Crystal record: La2Ni4P3 (I-4m2)

La2Ni4P3 was built from La2Pd4P3 (I-4m2; itself a constructed crystal) by replacing Pd by Ni.

Structure relaxed by PBEsol in a DFT program. Relaxed separately: the hybrid HSE06, the hybrid HISS+SOC and the machine-learned potential MACE-MPA-0.

Computing times, on virtual CPUs of a shared Intel Xeon server
Method | k-points | One run
PBEsol | 7×7×7 | 78 s on 1 CPU
r2SCAN | 7×7×7 | 49 s on 1 CPU
HSE06 | 7×7×7 | 1.9 min on 8 CPUs
HISS+SOC | 7×7×7 | 11 min on 16 CPUs
MACE-MPA-0 | n/a | under 1 s on 1 CPU
PBEsol+DMFT (w2dynamics) | 10×10×10 | not given
One run is the wall time to compute the 9-atom cell from scratch, at fixed geometry with those k-points, plus any analysis of its bands, orbitals and charges, which differs between methods. DMFT's k-points and times are for primitive cells, which can have fewer atoms, and one run covers its bands and all the iterations of its loop.

The properties listed below are for a state with no moment on Ni. The formation energy's elemental references include orthorhombic P. HSE06 tends to make a metal's bands too wide and its moments too large, so a GGA is often nearer to measurement. HISS+SOC tends to make a metal's bands too wide and its moments too large, so a GGA is often nearer to measurement. HISS is a doubly range-separated hybrid on PBE, with exact exchange only at middle range. The density of states is a broadened average over interpolated bands, and can be 20% or more from the value at the Fermi level itself.

Tetragonal, I-4m2 (No. 119), with a = 3.949 Å, c = 18.317 Å
P 2c (0, 1/2, 1/4), 4e (0, 0, 0.4294)
Ni 4e (0, 0, 0.3040), 4f (1/2, 0, 0.0005)
La 4e (0, 0, 0.1292)

At 0 K, PBEsol finds no imaginary vibration at the zone centre.

Property | PBEsol | HSE06 | HISS+SOC | MACE-MPA-0
Formation energy (eV/atom) | −1.012 | −1.071 | n/a | −0.952
Volume per atom (Å³) | 15.87 | 16.20 | 16.10 | 16.54
Bulk modulus (GPa) | 143 | 135 | n/a | 121
Density of states at E_F (states/eV per atom) | 0.29 | 0.20 | 0.20 | n/a
Shear modulus (GPa) | 69 | 68 | n/a | 51
Debye temperature from elasticity (K) | 414 | 413 | n/a | 359
Highest phonon at Γ (cm⁻¹) | 395 | 383 | n/a | 348

It has no band gap in PBEsol. It has none in HSE06 or HISS+SOC either. Dynamical mean-field theory (PBEsol+DMFT in w2dynamics; U = 8.5 eV and J = 0.93 eV on Ni d; a static U of 2 eV on P p; no 4f states) describes the paramagnet at 600 K. Such results depend on U and J, and some true Mott insulators stay metals. The paramagnet is a Fermi liquid. It has a mass enhancement of 1.2 and no large unscreened d moment.